Relaxed structures from a DFT study of randomly placed interstitial N atoms in RhAl (Pm-3m); 2.8 per 100 lattice sites

They can include metastable forms, forms that only their symmetry keeps from distorting, and reference structures, such as a clean host or a free molecule. Many lattices were held, and may come from another functional. Learned potentials proposed many of the starting structures, and made any amorphous part.

A periodic cell (106 Al, 6 N and 106 Rh atoms), relaxed in PBEsol with the lattice free:
218
Lattice="-0.0008 -12.0177 5.9113 3.0246 -6.0134 -11.8321 15.1208 3.0063 2.9576" pbc="T T T"
Al 4.555 -7.541 -10.34
Rh 6.077 -9.052 -8.875
Rh 3.042 -9.029 -8.862
Rh 12.07 -6.084 -8.919
Rh 2.927 -6.028 -8.855
Rh 6.142 -6.048 -8.867
Rh 9.077 -6.04 -8.868
Rh 3.071 -12.029 -8.846
Al 4.543 -4.36 -7.489
Al 4.547 -10.545 -7.358
Al 7.565 -10.527 -7.39
Al 4.555 -7.721 -7.419
Al 7.619 -7.567 -7.395
Al 10.569 -7.517 -7.413
Al 13.333 -7.508 -7.41
Al 7.632 -4.471 -7.412
Al 10.606 -4.504 -7.422
Al 13.559 -4.459 -7.421
Al 16.677 -4.452 -7.386
Al 4.56 -13.54 -7.316
N 4.529 -6.026 -6.758
Rh 2.795 -15.005 -5.871
Rh 6.268 -15.023 -5.886
Rh 2.996 -12 -5.912
Rh 6.065 -12.004 -5.907
Rh 9.089 -11.991 -5.938
Rh 12.08 -11.94 -5.927
Rh 15.121 -9.068 -5.933
Rh 2.985 -9.012 -5.907
Rh 6.084 -9.016 -5.9
Rh 9.092 -9.019 -5.917
Rh 12.07 -9.002 -5.909
Rh 2.703 -6.022 -5.913
Rh 6.356 -6.01 -5.907
Rh 9.165 -6.003 -5.913
Rh 12.087 -5.984 -5.913
Rh 15.098 -5.947 -5.933
Rh 3.003 -3.04 -5.906
Rh 6.091 -3.028 -5.902
Rh 9.106 -2.994 -5.913
Rh 12.077 -2.999 -5.916
Rh 15.055 -2.988 -5.914
N 4.535 -14.995 -4.727
Al 4.535 -7.477 -4.486
Al 13.593 -7.499 -4.462
Al 16.545 -4.552 -4.451
Al 4.542 -4.545 -4.492
Al 16.547 -1.477 -4.462
Al 4.539 -16.784 -4.399
Al 7.582 -16.591 -4.445
Al 10.334 -16.542 -4.447
Al 7.651 -13.474 -4.445
Al 10.572 -13.458 -4.441
Al 13.636 -13.459 -4.446
Al 4.533 -10.462 -4.432
Al 7.603 -10.498 -4.438
Al 10.593 -10.495 -4.43
Al 13.597 -10.481 -4.443
Al 16.607 -10.492 -4.432
Al 7.623 -7.512 -4.428
Al 10.595 -7.498 -4.438
Al 16.62 -7.508 -4.448
Al 1.458 -4.516 -4.419
Al 7.621 -4.5 -4.423
Al 10.59 -4.506 -4.433
Al 13.584 -4.512 -4.446
Al 10.571 -1.507 -4.432
Al 13.565 -1.507 -4.426
Al 4.527 -13.217 -4.336
Rh 2.897 -15.015 -2.974
Rh 6.167 -15.016 -2.978
Rh 9.115 -15.005 -2.961
Rh 12.099 -14.936 -2.981
Rh 15.139 -14.94 -2.97
Rh 9.157 -11.988 -2.961
Rh 12.097 -11.968 -2.962
Rh 15.046 -11.978 -2.964
Rh 3.001 -8.975 -2.983
Rh 6.081 -8.971 -2.977
Rh 9.1 -8.994 -2.959
Rh 12.088 -8.986 -2.959
Rh 15.08 -8.983 -2.974
Rh 3.025 -5.997 -2.979
Rh 6.061 -5.998 -2.977
Rh 12.086 -6.012 -2.951
Rh 15.076 -6.026 -2.955
Rh 3.045 -3.017 -2.968
Rh 6.059 -3.017 -2.972
Rh 9.074 -3.021 -2.961
Rh 12.056 -3.029 -2.956
Rh 2.743 -12.001 -2.947
Rh 6.31 -11.994 -2.938
Rh 9.09 -6.01 -2.946
Rh 15.005 -3.025 -2.946
N 4.514 -12.009 -1.879
Al 7.622 -13.546 -1.47
Al 10.616 -13.503 -1.49
Al 13.574 -13.5 -1.495
Al 16.567 -13.546 -1.461
Al 1.473 -10.456 -1.469
Al 7.617 -10.461 -1.468
Al 10.598 -10.503 -1.469
Al 13.566 -10.494 -1.473
Al 16.513 -10.472 -1.478
Al 4.553 -10.243 -1.487
Al 1.53 -7.499 -1.499
Al 4.547 -7.46 -1.514
Al 7.567 -7.5 -1.488
Al 10.586 -7.514 -1.469
Al 13.575 -7.514 -1.466
Al 16.573 -7.493 -1.484
Al 1.542 -4.517 -1.478
Al 4.544 -4.524 -1.504
Al 7.557 -4.527 -1.487
Al 10.582 -4.531 -1.468
Al 13.577 -4.523 -1.471
Al 16.561 -4.519 -1.47
Al 10.58 -1.556 -1.466
Al 13.58 -1.563 -1.468
Al 1.539 -1.495 -1.497
Al 4.544 -1.528 -1.505
Al 7.555 -1.547 -1.486
Al 4.547 -13.761 -1.442
Rh 3.051 -12.002 -0.032
Rh 6.131 -12.006 -0.004
Rh 9.099 -12.015 -0.005
Rh 12.071 -12.013 0.015
Rh 15.029 -12.009 0.002
Rh 3.041 -8.97 -0.005
Rh 6.069 -8.982 0
Rh 9.071 -9.01 -0.004
Rh 12.064 -9.016 0.02
Rh 15.01 -8.999 0.014
Rh 3.048 -6.011 0
Rh 6.052 -6.017 -0.003
Rh 9.065 -6.043 -0.001
Rh 12.081 -6.032 0.007
Rh 15.083 -6.004 0.009
Rh 9.064 -3.101 -0.013
Rh 3.05 -3.019 -0.009
Rh 6.036 -3.039 -0.016
Rh 12.096 -3.045 0.016
Rh 15.102 -3.015 0.021
Rh 9.075 -0.253 0.033
Rh 12.101 -0.074 0.022
Rh 3.035 -0.03 -0.02
Rh 6.038 -0.046 -0.021
Rh 15.147 -0.03 0.024
N 9.087 1.487 1.187
Al 4.554 -13.525 1.447
Al 1.571 -13.546 1.477
Al 7.568 -13.514 1.47
Al 16.568 -10.562 1.486
Al 1.586 -10.48 1.484
Al 4.557 -10.518 1.459
Al 7.562 -10.531 1.478
Al 10.546 -10.527 1.496
Al 13.569 -10.501 1.526
Al 1.543 -7.504 1.501
Al 4.546 -7.511 1.485
Al 7.555 -7.518 1.482
Al 10.552 -7.53 1.491
Al 13.584 -7.537 1.527
Al 1.57 -4.517 1.481
Al 4.541 -4.529 1.469
Al 7.544 -4.536 1.457
Al 10.568 -4.545 1.472
Al 13.607 -4.534 1.488
Al 7.515 -1.576 1.477
Al 10.634 -1.577 1.528
Al 4.54 -1.524 1.471
Al 13.612 -1.517 1.522
Al 10.864 1.54 1.48
Al 13.655 1.517 1.461
Rh 3.076 -12.02 2.946
Rh 6.046 -9.023 2.945
Rh 12.069 -6.059 2.939
Rh 9.038 -6.014 2.939
Rh 9.04 -3.054 2.937
Rh 6.041 -3.036 2.949
Rh 12.053 -12.05 2.962
Rh 6.056 -12.032 2.955
Rh 9.053 -12.042 2.965
Rh 15.095 -12.044 2.962
Rh 3.049 -9.012 2.967
Rh 9.001 -9.029 2.952
Rh 11.88 -9.038 3.003
Rh 15.309 -9.006 2.999
Rh 3.045 -6.02 2.971
Rh 6.043 -6.016 2.951
Rh 15.148 -5.979 2.952
Rh 12.098 -3.214 2.98
Rh 15.175 -3.016 2.951
Rh 15.18 0.006 2.951
Rh 12.155 0.202 3.021
N 13.605 -9.016 4.219
N 12.104 -1.521 4.235
Al 4.564 -10.524 4.43
Al 4.557 -7.503 4.435
Al 7.554 -7.493 4.422
Al 10.529 -7.454 4.435
Al 7.551 -4.499 4.424
Al 10.534 -4.53 4.433
Al 13.898 -1.511 4.436
Al 13.593 -10.801 4.468
Al 10.508 -10.572 4.49
Al 1.534 -10.504 4.463
Al 7.574 -10.533 4.459
Al 13.634 -7.231 4.461
Al 13.675 -4.496 4.455
Rh 0.009 -12.018 5.889
Rh 6.097 -8.991 5.883
Rh 12.04 -8.971 5.878
Rh 15.226 -9.004 5.899
Rh 9.057 -8.795 5.936
Rh 12.087 -5.969 5.913
Rh 15.169 -5.976 5.95
Al 13.604 -7.483 7.378

A periodic cell (106 Al, 6 N and 106 Rh atoms), relaxed in PBEsol with the lattice free:
218
Lattice="-2.985 12.0854 5.9813 2.9753 -6.0468 11.966 14.8576 3.0063 -0.0039" pbc="T T T"
Rh 0.015 0.036 0.033
Al 1.505 1.526 1.502
Al 4.461 1.511 1.512
Al 7.415 1.501 1.541
Al 10.402 1.514 1.497
Al 7.416 4.544 1.503
Al 13.379 4.544 1.478
Al 10.391 4.554 1.501
Rh 2.965 0.007 3.015
Rh 5.919 0.003 3.016
Rh 0.005 3.022 2.988
Rh 2.971 3.02 2.997
Rh 5.932 3.028 3.003
Rh 14.87 3.037 2.984
Rh 8.9 3.053 2.982
Rh 11.897 3.066 2.965
Rh -0.006 5.998 2.993
Rh 2.967 5.994 2.993
Rh 5.934 6.017 2.996
Rh 8.902 6.038 2.995
Rh 11.892 6.042 2.985
Al 13.422 1.582 4.433
Al 1.487 -1.5 4.481
Al 4.442 -1.491 4.484
N 10.425 0.002 4.537
Al 1.494 1.527 4.479
Al 4.445 1.516 4.49
Al 7.4 1.548 4.482
Al 10.408 1.804 4.477
Al 1.484 4.519 4.485
Al 4.449 4.517 4.487
Al 7.419 4.531 4.486
Al 13.383 4.549 4.472
Al 10.394 4.583 4.475
Al -1.483 7.506 4.503
Al 1.484 7.507 4.506
Al 4.452 7.508 4.493
Al 7.416 7.526 4.484
Al 10.394 7.5 4.484
Al 13.374 7.531 4.483
Al 10.388 10.27 4.484
Al 4.467 10.48 4.547
Al 7.394 10.526 4.474
Rh 12.059 -0.002 5.802
Rh 14.909 -0.006 5.929
Rh 2.958 0.019 5.984
Rh 5.905 0.037 5.983
Rh 8.812 0.034 5.971
Rh 0.006 3.036 5.975
Rh 2.965 3.019 5.978
Rh 5.931 3.028 5.981
Rh 8.902 3.054 5.989
Rh 11.892 3.087 5.975
Rh 14.877 3.058 5.968
Rh -0.004 6.024 5.982
Rh 2.963 6.014 5.965
Rh 5.934 6.017 5.967
Rh 8.906 6.029 5.978
Rh 11.894 6.046 5.975
Rh 0.018 9.035 6.01
Rh 2.972 9.017 6.005
Rh 5.937 9.019 5.985
Rh 8.892 9.013 5.986
Rh 11.893 9.02 5.994
Rh 5.923 12.049 6.01
Rh 2.952 12.055 6.041
Rh 8.81 12.073 5.99
Rh 11.959 12.071 6.015
Rh -0.002 12.086 6.075
Al 10.419 -1.457 7.421
Al 1.479 -1.485 7.477
Al 4.455 -1.456 7.479
Al 7.413 -1.421 7.466
N 13.298 -0.005 7.453
Al 1.486 1.525 7.476
Al 4.446 1.515 7.472
Al 7.423 1.525 7.469
Al 10.409 1.531 7.468
Al 13.373 1.797 7.47
Al 1.48 4.527 7.472
Al 4.444 4.516 7.461
Al 7.419 4.522 7.473
Al 10.402 4.539 7.474
Al 13.382 4.582 7.481
Al -1.484 7.546 7.486
Al 1.476 7.535 7.48
Al 4.439 7.518 7.459
Al 7.416 7.505 7.464
Al 10.406 7.517 7.463
Al 13.384 7.532 7.479
Al 7.429 10.544 7.469
Al 10.398 10.548 7.473
Al -1.483 10.581 7.487
Al 1.469 10.562 7.501
Al 4.441 10.561 7.489
Al 10.395 13.602 7.476
Rh 2.958 6.026 8.889
Rh 5.933 6.006 8.922
Rh 5.927 9.022 8.925
Rh 8.921 8.992 8.93
Rh 8.984 12.077 8.934
Rh 2.966 -2.973 8.981
Rh 5.944 -2.944 9.022
Rh 8.915 -2.762 8.97
Rh 2.957 0.009 8.976
Rh 5.925 0.036 8.982
Rh 14.862 0.005 9.037
Rh 8.912 0.083 8.969
Rh 0.006 3.035 8.969
Rh 2.964 3.003 8.953
Rh 5.939 3.008 8.954
Rh 8.911 3.033 8.968
Rh 14.866 3.049 8.983
Rh 11.876 3.054 8.983
Rh -0.008 6.04 8.961
Rh 8.918 6.004 8.952
Rh 11.891 6.039 8.968
Rh 11.893 9.028 8.956
Rh 0.001 9.058 8.981
Rh 2.956 9.063 8.96
Rh 5.87 12.083 8.95
Rh 11.911 12.074 8.96
Rh 11.884 0.03 9.094
Al 4.46 4.47 10.412
Al 7.405 7.473 10.41
Al 4.463 7.577 10.411
Al 7.437 10.286 10.417
Al 10.444 10.492 10.41
Al 4.425 10.57 10.441
Al 4.471 -4.52 10.485
Al 4.448 -1.495 10.481
Al 7.436 -1.463 10.488
Al 10.41 -1.457 10.517
Al 13.351 -1.548 10.484
Al 16.343 -1.482 10.457
Al 1.483 1.505 10.468
Al 4.453 1.486 10.455
Al 7.434 1.508 10.459
Al 10.399 1.517 10.474
Al 13.369 1.541 10.497
Al 16.329 1.498 10.47
Al 1.481 4.525 10.457
Al 7.417 4.501 10.453
Al 10.401 4.513 10.463
Al 13.366 4.526 10.469
Al 10.403 7.508 10.453
Al 13.382 7.536 10.472
Al 1.473 7.555 10.458
Al 13.371 10.548 10.473
Rh 3.044 6.039 11.684
Rh 2.979 2.949 11.932
Rh 5.944 2.959 11.942
Rh 5.951 5.991 11.875
Rh 8.929 5.979 11.927
Rh 11.886 6.009 11.948
Rh 14.854 5.999 11.939
Rh 8.908 8.999 11.923
Rh 11.864 9.004 11.948
Rh 2.957 9.13 11.925
Rh 5.919 9.08 11.928
Rh 2.982 -3.016 11.967
Rh 5.952 -3.009 11.984
Rh 8.915 -2.999 11.998
Rh 11.881 -3.02 12.002
Rh 14.839 -3.005 11.98
Rh 2.965 -0.031 11.964
Rh 5.941 -0.015 11.967
Rh 8.905 0.01 11.986
Rh 11.882 0.007 12.007
Rh 14.852 -0.005 11.977
Rh 8.915 2.994 11.96
Rh 11.875 3.013 11.97
Rh 14.855 3.002 11.966
Rh -0.064 6.042 11.96
Rh -0.01 9.096 11.956
Al 7.433 7.501 13.196
Al 16.349 1.478 13.447
Al 7.428 4.446 13.425
N 4.334 6.058 13.445
Al 4.461 -1.527 13.459
Al 7.424 -1.517 13.469
Al 4.449 1.436 13.465
Al 1.485 1.46 13.467
Al 7.421 1.474 13.464
Al 10.389 1.49 13.459
Al 13.37 1.494 13.46
Al 1.515 4.265 13.465
Al 4.454 4.252 13.491
Al 10.386 4.508 13.475
Al 13.363 4.491 13.453
N 1.7 6.048 13.46
Al 10.365 7.466 13.477
Al 13.36 7.533 13.454
Al 1.498 7.828 13.47
Al 4.438 7.856 13.484
Al 10.363 10.275 13.453
Al 13.341 10.567 13.451
Rh 11.868 2.967 14.941
Rh 14.866 2.961 14.942
Rh 11.843 6.011 14.92
Rh 14.89 5.988 14.93
Rh -0.062 6.09 14.938
N 6.966 7.537 14.946
Rh 2.977 2.929 15
Rh 5.937 2.88 14.972
Rh 8.906 2.946 14.954
Rh 6.013 5.717 15.035
Rh 8.888 5.925 14.969
Rh 11.837 9.037 14.96
Rh 8.849 9.089 14.97
Rh 3.051 6.053 15.249
Al 10.339 7.546 16.445
Al 1.498 4.549 16.472
Al 4.462 4.45 16.516
N 13.37 6.026 16.496
Al 4.496 7.59 16.502
Al 13.374 7.828 16.458
Al 7.426 7.516 16.699

A periodic cell (106 Al, 6 N and 106 Rh atoms), relaxed in PBEsol with the lattice free:
218
Lattice="-0.0007 -6.0007 11.9648 -8.9679 9.0038 5.9843 -11.9668 -9.0112 -2.9955" pbc="T T T"
Al -10.452 -7.47 -1.491
Al -13.456 -7.439 -1.502
Rh -11.955 -8.934 0.015
Rh -14.96 -5.993 -0.007
Rh -11.957 -5.976 -0.008
Rh -8.987 -5.96 0.031
Rh -8.979 -2.994 0.002
Rh -6.041 -2.991 0
Al -13.473 -1.508 1.19
Al -13.465 -7.475 1.495
Al -10.466 -7.458 1.517
Al -16.454 -4.518 1.49
Al -13.46 -4.501 1.474
Al -10.473 -4.478 1.511
Al -7.479 -4.483 1.507
Al -4.533 -4.54 1.522
Al -10.441 -1.504 1.469
Al -7.477 -1.502 1.497
Al -4.529 -1.451 1.508
Al -4.495 1.514 1.502
Al -1.497 -1.194 1.57
Rh -11.981 -8.971 2.964
Rh -8.972 -8.914 3.012
Rh -14.964 -6.013 2.981
Rh -11.97 -5.99 2.959
Rh -8.962 -5.961 3.005
Rh -5.978 -5.996 3.016
Rh -14.983 -3.065 2.986
Rh -17.897 -3.046 2.966
Rh -11.904 -3.013 2.993
Rh -8.959 -2.997 3.001
Rh -6.003 -2.993 2.996
Rh -3.077 -2.99 2.988
N -13.492 -1.44 2.985
Rh -15.134 -0.192 2.982
Rh -17.987 -0.033 2.976
Rh -11.853 -0.021 2.998
Rh -8.931 -0.027 2.995
Rh -5.977 0.001 3.001
Rh -3.011 0.057 3.023
Rh -8.96 2.932 2.999
Rh -5.977 2.982 2.993
Al -13.483 -7.504 4.448
Al -13.465 -10.481 4.482
Al -10.491 -10.451 4.472
Al -10.443 -7.475 4.462
Al -7.457 -7.484 4.498
Al -16.463 -4.51 4.486
Al -13.447 -4.506 4.487
Al -10.466 -4.491 4.482
Al -7.457 -4.485 4.49
Al -4.487 -4.478 4.482
Al -19.378 -1.461 4.495
Al -10.433 -1.515 4.521
Al -7.467 -1.511 4.492
Al -4.488 -1.499 4.482
Al -1.51 -1.473 4.474
Al -13.477 1.476 4.474
Al -10.459 1.466 4.487
Al -7.469 1.472 4.487
Al -4.494 1.513 4.499
Al -10.47 4.434 4.544
Al -13.459 4.494 4.477
Al -7.47 4.471 4.483
Al -16.498 -1.546 4.559
Al -13.438 -1.502 4.778
Al -16.459 1.514 4.77
Rh -11.96 -9.005 5.911
Rh -14.961 -6.013 5.942
Rh -11.949 -5.985 5.885
Rh -11.957 -11.958 5.974
Rh -14.992 -9.021 5.951
Rh -8.931 -8.988 5.967
Rh -8.925 -5.975 5.973
Rh -5.952 -5.993 5.985
Rh -17.938 -2.955 5.994
Rh -14.93 -3.014 6.003
Rh -11.93 -3.013 6.021
Rh -8.953 -3.015 5.995
Rh -5.974 -3.004 5.987
Rh -3.003 -2.975 5.983
Rh -0.039 -2.953 5.981
Rh -17.958 0.038 6.034
Rh -14.944 0.011 6.035
Rh -11.943 -0.002 6.011
Rh -8.955 -0.031 5.99
Rh -5.98 -0.016 5.979
Rh -3.005 0.009 5.98
Rh -8.955 2.939 5.978
Rh -14.947 3.013 6.011
Rh -11.988 2.952 5.979
Rh -5.981 2.975 5.971
Rh -12.18 5.992 6.024
Rh -8.755 5.982 6.023
N -10.465 6.022 7.268
Al -1.495 -4.445 7.442
Al -13.47 -10.502 7.465
Al -10.44 -10.492 7.469
Al -16.489 -7.575 7.459
Al -13.746 -7.523 7.46
N -11.955 -7.469 7.483
Al -10.163 -7.491 7.474
Al -7.4 -7.491 7.478
Al -4.442 -7.503 7.494
Al -16.215 -4.515 7.455
Al -13.425 -4.518 7.489
Al -10.436 -4.515 7.487
Al -7.446 -4.506 7.482
Al -4.465 -4.495 7.486
Al -19.495 -1.453 7.461
Al -16.416 -1.453 7.489
Al -13.439 -1.51 7.537
Al -10.459 -1.522 7.486
Al -7.471 -1.522 7.475
Al -4.496 -1.506 7.469
Al -10.464 1.44 7.476
Al -16.447 1.535 7.542
Al -13.458 1.489 7.499
Al -7.461 1.47 7.484
Al -4.511 1.497 7.475
Al -10.48 4.228 7.468
Al -7.423 4.444 7.503
N -17.976 -4.494 7.821
Rh -17.993 -6.252 8.94
Rh -8.928 6.041 8.94
Rh -11.942 -14.967 8.981
Rh -11.959 -11.995 8.966
Rh -8.98 -11.927 8.966
Rh -14.992 -9.041 8.964
Rh -11.953 -9.044 9.007
Rh -8.927 -8.992 8.981
Rh -5.956 -8.965 8.97
Rh -14.978 -6.022 8.972
Rh -8.925 -5.987 8.989
Rh -5.95 -5.998 8.977
Rh -2.955 -5.871 8.985
Rh -14.935 -2.991 8.984
Rh -11.941 -2.997 8.984
Rh -8.959 -3.022 8.976
Rh -5.978 -3.016 8.97
Rh -2.994 -2.954 8.973
Rh -17.962 -2.752 8.953
Rh -6 -0.05 8.965
Rh -14.939 0.015 9
Rh -11.957 -0.015 8.982
Rh -8.976 -0.048 8.962
Rh -8.994 2.944 8.961
Rh -5.992 2.918 8.969
Rh -11.981 2.97 8.982
Rh -11.947 -5.968 9.05
Al -13.45 -10.507 10.45
Al -10.454 -10.497 10.449
Al -16.491 -7.546 10.446
Al -13.473 -7.524 10.418
Al -19.456 -4.489 10.416
Al -16.515 -4.492 10.367
Al -10.474 1.474 10.436
Al -10.518 4.519 10.447
Al -7.763 4.52 10.431
Al -7.47 -10.474 10.5
Al -10.432 -7.503 10.474
Al -7.454 -7.496 10.468
Al -4.471 -7.496 10.462
Al -13.458 -4.508 10.454
Al -10.454 -4.509 10.469
Al -7.456 -4.509 10.471
Al -4.477 -4.487 10.46
Al -1.484 -4.443 10.504
Al -16.43 -1.473 10.461
Al -13.444 -1.511 10.468
Al -10.466 -1.534 10.468
Al -7.478 -1.543 10.465
Al -4.507 -1.518 10.466
Al -7.526 1.424 10.456
Al -13.448 1.495 10.482
Rh -14.971 -9.038 11.913
Rh -11.945 -9.013 11.947
Rh -17.99 -6.019 11.906
Rh -14.972 -6.007 11.892
Rh -17.957 -2.97 11.919
Rh -14.937 -2.992 11.933
Rh -8.985 -0.059 11.941
Rh -11.97 -0.033 11.943
Rh -11.976 3.015 11.946
Rh -9 2.991 11.944
Rh -11.944 -5.993 11.964
Rh -8.956 -6.007 11.963
Rh -5.982 -5.995 11.964
Rh -3.013 -5.953 11.981
Rh -11.964 -3.025 11.963
Rh -8.972 -3.042 11.962
Rh -5.99 -3.034 11.964
Rh -3.003 -2.979 11.967
Rh -6.015 -0.099 11.97
Rh -14.918 0.006 11.964
Al -16.477 -4.504 13.143
Al -10.479 1.475 13.205
Al -16.509 -7.554 13.365
Al -19.434 -4.477 13.422
Al -10.472 -1.579 13.441
Al -16.429 -1.469 13.421
Al -13.477 -4.524 13.456
Al -10.46 -4.53 13.472
Al -7.474 -4.522 13.465
Al -13.444 -1.514 13.47
Al -7.499 -1.548 13.467
Al -4.515 -1.529 13.457
Al -7.536 1.456 13.461
N -16.339 -4.53 14.939
Rh -6.004 -0.031 14.936
Rh -11.973 -3.071 14.959
Rh -14.961 -2.874 14.952
Rh -8.999 -0.162 14.956
Rh -11.919 -0.142 14.954
N -10.435 1.5 15.006
Rh -8.998 3.139 14.954
Al -7.481 1.501 16.442
Al -10.461 1.436 16.804
